Relaxed point defects in Sc2Zr3N6 (C2/m)

Each is one defect in a periodic cell, named by the atoms that it adds and removes. Nearby atoms may have rearranged, and its site needn't be the most stable one. Unless it was free, the lattice is the bulk crystal's, which may come from another functional.

One interstitial He atom (HeN12Sc4Zr6), relaxed in r2SCAN with the lattice free:
23
Lattice="-5.6242 0 0.0017 -12.1842 4.846 -5.2132 -24.3685 0 -10.4265" pbc="T T T"
Zr -34.608 3.269 -13.001
N -28.122 1.747 -11.785
N -30.931 3.11 -11.777
He -27.108 0 -10.401
Sc -29.918 1.651 -10.399
Sc -27.106 3.202 -10.4
N -23.494 0 -8.983
N -26.089 1.746 -9.015
N -23.281 3.11 -9.023
Zr -19.606 0 -7.786
Zr -22.424 1.577 -7.787
Zr -19.612 3.269 -7.794
N -15.736 0 -6.595
N -18.746 1.736 -6.563
N -15.938 3.099 -6.571
Sc -14.921 1.644 -5.187
Sc -17.733 3.195 -5.186
N -14.108 0 -3.777
N -11.096 1.736 -3.81
N -13.905 3.1 -3.802
Zr -10.246 0 -2.597
Zr -7.428 1.577 -2.581
N -6.35 0 -1.389
